Relaxed structures from a DFT study of these cases:
- pseudomorphic Ti on Ir(111)
- Ti (P63/mmc)

They can include metastable forms and reference structures, such as a clean host or a free molecule. Learned potentials proposed many of the starting structures, and made any amorphous part.

Whole layers (Ir8Ti, net moment 1.2 μB), relaxed in r2SCAN+rVV10 with the first 2 atoms held:
9
Lattice="2.7111 0 0 1.3555 2.3478 0 0 0 37.5" pbc="T T F"
Ir 1.355 0.783 2
Ir 2.711 1.565 4.214
Ir 4.066 2.348 6.406
Ir 1.355 0.782 8.627
Ir 2.711 1.565 10.844
Ir 4.066 2.348 13.055
Ir 1.355 0.782 15.252
Ir 2.711 1.565 17.527
Ti 0 0 19.73

Whole layers (Ir8Ti, net moment 1.3 μB), relaxed in r2SCAN+rVV10 with the first 2 atoms held:
9
Lattice="2.7111 0 0 1.3555 2.3478 0 0 0 37.5" pbc="T T F"
Ir 1.355 0.783 2
Ir 2.711 1.565 4.214
Ir 0 0 6.408
Ir 1.356 0.783 8.629
Ir 2.712 1.566 10.846
Ir 0.002 0.001 13.056
Ir 1.357 0.784 15.261
Ir 2.713 1.566 17.517
Ti 1.358 0.784 19.701

Whole layers (Ir8Ti, net moment 0.8 μB), relaxed in PBEsol with the first 2 atoms held:
9
Lattice="2.7085 0 0 1.3542 2.3456 0 0 0 37.4648" pbc="T T F"
Ir 1.354 0.782 1.998
Ir 2.708 1.564 4.21
Ir 2.708 0 6.402
Ir 1.353 0.781 8.62
Ir 2.707 1.563 10.833
Ir 4.06 2.344 13.042
Ir 1.351 0.78 15.245
Ir 2.705 1.562 17.491
Ti 1.351 0.78 19.676

Whole layers (Ir8Ti, net moment 0.8 μB), relaxed in rev-vdW-DF2 with the first 2 atoms held:
9
Lattice="2.7288 0 0 1.3644 2.3632 0 0 0 37.7456" pbc="T T F"
Ir 1.364 0.788 2.013
Ir 2.729 1.575 4.241
Ir 0.001 0 6.449
Ir 1.365 0.788 8.685
Ir 2.73 1.576 10.915
Ir 0.002 0.001 13.139
Ir 1.367 0.789 15.359
Ir 2.732 1.577 17.628
Ti 1.368 0.79 19.822

Whole layers (Ir8Ti, net moment 0.9 μB), relaxed in RPBE with the first 2 atoms held:
9
Lattice="2.7481 0 0 1.374 2.3799 0 0 0 38.0126" pbc="T T F"
Ir 1.374 0.793 2.027
Ir 2.748 1.587 4.271
Ir 0 0 6.493
Ir 1.375 0.794 8.745
Ir 2.749 1.587 10.991
Ir 0.002 0.001 13.231
Ir 1.376 0.795 15.466
Ir 2.751 1.588 17.752
Ti 1.377 0.795 19.97

Whole layers (Ir8Ti2, net moment 0.8 μB), relaxed in r2SCAN+rVV10 with the first 2 atoms held:
10
Lattice="2.7111 0 0 1.3555 2.3478 0 0 0 37.5" pbc="T T F"
Ir 1.355 0.783 2
Ir 2.711 1.565 4.214
Ir 0 0 6.407
Ir 1.355 0.782 8.629
Ir 2.711 1.565 10.844
Ir 4.066 2.348 13.054
Ir 1.355 0.782 15.262
Ir 2.71 1.565 17.516
Ti 1.354 0.781 19.712
Ti 2.709 1.564 22.014

Whole layers (Ir8Ti2, net moment 0.9 μB), relaxed in r2SCAN+rVV10 with the first 2 atoms held:
10
Lattice="2.7111 0 0 1.3555 2.3478 0 0 0 37.5" pbc="T T F"
Ir 1.355 0.783 2
Ir 2.711 1.565 4.214
Ir 0.001 0 6.408
Ir 1.358 0.783 8.629
Ir 2.714 1.565 10.844
Ir 0.004 0 13.055
Ir 1.36 0.782 15.261
Ir 2.715 1.565 17.517
Ti 1.36 0.783 19.707
Ti 0.005 0 22.004

Whole layers (Ir8Ti2), relaxed in PBEsol with the first 2 atoms held:
10
Lattice="2.7085 0 0 1.3542 2.3456 0 0 0 37.4648" pbc="T T F"
Ir 1.354 0.782 1.998
Ir 2.708 1.564 4.21
Ir 2.707 0 6.402
Ir 1.351 0.782 8.621
Ir 2.705 1.564 10.834
Ir 2.704 0 13.042
Ir 1.349 0.782 15.247
Ir 2.704 1.564 17.496
Ti 1.35 0.782 19.676
Ti 2.704 0 21.948

Whole layers (Ir8Ti2), relaxed in rev-vdW-DF2 with the first 2 atoms held:
10
Lattice="2.7288 0 0 1.3644 2.3632 0 0 0 37.7456" pbc="T T F"
Ir 1.364 0.788 2.013
Ir 2.729 1.575 4.241
Ir 2.728 0 6.449
Ir 1.364 0.788 8.685
Ir 2.728 1.575 10.915
Ir 2.727 0 13.139
Ir 1.363 0.788 15.36
Ir 2.727 1.576 17.634
Ti 1.363 0.788 19.817
Ti 2.728 0 22.092

Whole layers (Ir8Ti2, net moment 0.4 μB), relaxed in RPBE with the first 2 atoms held:
10
Lattice="2.7481 0 0 1.374 2.3799 0 0 0 38.0126" pbc="T T F"
Ir 1.374 0.793 2.027
Ir 2.748 1.587 4.271
Ir 0.001 0 6.493
Ir 1.377 0.793 8.745
Ir 2.752 1.587 10.991
Ir 0.005 0 13.23
Ir 1.379 0.793 15.467
Ir 2.753 1.587 17.756
Ti 1.379 0.793 19.968
Ti 0.003 0 22.304

Whole layers (Ir8Ti3, net moment 0.9 μB), relaxed in r2SCAN+rVV10 with the first 2 atoms held:
11
Lattice="2.7111 0 0 1.3555 2.3478 0 0 0 37.5" pbc="T T F"
Ir 1.355 0.783 2
Ir 2.711 1.565 4.214
Ir 0 0 6.408
Ir 1.355 0.782 8.63
Ir 2.711 1.565 10.845
Ir 2.71 0 13.056
Ir 1.355 0.782 15.262
Ir 2.71 1.565 17.513
Ti 1.354 0.782 19.714
Ti 2.71 0 22.123
Ti 1.353 0.782 24.576

Whole layers (Ir8Ti3, net moment 0.8 μB), relaxed in r2SCAN+rVV10 with the first 2 atoms held:
11
Lattice="2.7111 0 0 1.3555 2.3478 0 0 0 37.5" pbc="T T F"
Ir 1.355 0.783 2
Ir 2.711 1.565 4.214
Ir 2.711 0 6.408
Ir 1.355 0.783 8.63
Ir 2.71 1.565 10.845
Ir 2.71 0 13.056
Ir 1.354 0.783 15.261
Ir 2.71 1.565 17.519
Ti 1.357 0.782 19.706
Ti 1.357 2.347 22.099
Ti 2.713 1.564 24.547

Whole layers (Ir8Ti3, net moment 0.3 μB), relaxed in PBEsol with the first 2 atoms held:
11
Lattice="2.7085 0 0 1.3542 2.3456 0 0 0 37.4648" pbc="T T F"
Ir 1.354 0.782 1.998
Ir 2.708 1.564 4.21
Ir 2.708 0 6.402
Ir 1.353 0.782 8.621
Ir 2.707 1.564 10.834
Ir 4.061 2.345 13.043
Ir 1.353 0.782 15.248
Ir 2.707 1.564 17.488
Ti 1.355 0.782 19.693
Ti 0.002 0.001 22.122
Ti 1.356 0.783 24.499

Whole layers (Ir8Ti3, net moment 0.1 μB), relaxed in rev-vdW-DF2 with the first 2 atoms held:
11
Lattice="2.7288 0 0 1.3644 2.3632 0 0 0 37.7456" pbc="T T F"
Ir 1.364 0.788 2.013
Ir 2.729 1.575 4.241
Ir 1.364 2.363 6.449
Ir 1.363 0.787 8.685
Ir 2.727 1.575 10.914
Ir 4.092 2.362 13.139
Ir 1.363 0.787 15.36
Ir 2.728 1.575 17.623
Ti 1.362 0.786 19.834
Ti 0.002 0.001 22.265
Ti 1.361 0.786 24.64

Whole layers (Ir8Ti3, net moment 0.7 μB), relaxed in RPBE with the first 2 atoms held:
11
Lattice="2.7481 0 0 1.374 2.3799 0 0 0 38.0126" pbc="T T F"
Ir 1.374 0.793 2.027
Ir 2.748 1.587 4.271
Ir 0.001 0 6.493
Ir 1.375 0.793 8.745
Ir 2.75 1.587 10.991
Ir 0.002 0 13.232
Ir 1.376 0.794 15.468
Ir 2.751 1.587 17.751
Ti 1.374 0.793 19.982
Ti 4.121 2.38 22.451
Ti 1.372 0.793 24.929

Whole layers (Ir8Ti), relaxed in r2SCAN+rVV10 with the first 2 atoms held:
9
Lattice="2.7111 0 0 1.3555 2.3478 0 0 0 37.5" pbc="T T F"
Ir 1.355 0.783 2
Ir 2.711 1.565 4.214
Ir 0 0 6.407
Ir 1.356 0.783 8.63
Ir 2.712 1.566 10.844
Ir 0.001 0.001 13.038
Ir 1.357 0.784 15.326
Ti 2.713 1.566 17.518
Ir 0.002 0.001 19.593

Whole layers (Ir8Ti, net moment 0.8 μB), relaxed in r2SCAN+rVV10 with the first 2 atoms held:
9
Lattice="2.7111 0 0 1.3555 2.3478 0 0 0 37.5" pbc="T T F"
Ir 1.355 0.783 2
Ir 2.711 1.565 4.214
Ir 0.001 0 6.407
Ir 1.358 0.783 8.631
Ir 2.715 1.566 10.843
Ir 0.004 0.001 13.04
Ir 1.36 0.784 15.322
Ti 2.713 1.565 17.517
Ir 1.358 0.783 19.587

Whole layers (Ir8Ti), relaxed in PBEsol with the first 2 atoms held:
9
Lattice="2.7085 0 0 1.3542 2.3456 0 0 0 37.4648" pbc="T T F"
Ir 1.354 0.782 1.998
Ir 2.708 1.564 4.21
Ir 1.356 2.345 6.402
Ir 1.357 0.781 8.622
Ir 2.713 1.562 10.832
Ir 1.359 2.343 13.029
Ir 1.361 0.779 15.297
Ti 2.713 1.559 17.508
Ir 1.359 0.777 19.584

Whole layers (Ir8Ti), relaxed in rev-vdW-DF2 with the first 2 atoms held:
9
Lattice="2.7288 0 0 1.3644 2.3632 0 0 0 37.7456" pbc="T T F"
Ir 1.364 0.788 2.013
Ir 2.729 1.575 4.241
Ir 4.092 2.363 6.45
Ir 1.363 0.787 8.686
Ir 2.726 1.575 10.912
Ir 4.091 2.362 13.124
Ir 1.363 0.787 15.418
Ti 2.724 1.574 17.63
Ir 1.361 0.787 19.715

Whole layers (Ir8Ti, net moment 0.4 μB), relaxed in RPBE with the first 2 atoms held:
9
Lattice="2.7481 0 0 1.374 2.3799 0 0 0 38.0126" pbc="T T F"
Ir 1.374 0.793 2.027
Ir 2.748 1.587 4.271
Ir 0.001 0 6.493
Ir 1.375 0.794 8.746
Ir 2.75 1.587 10.988
Ir 0.002 0.001 13.215
Ir 1.376 0.794 15.528
Ti 2.747 1.586 17.761
Ir 1.374 0.793 19.865
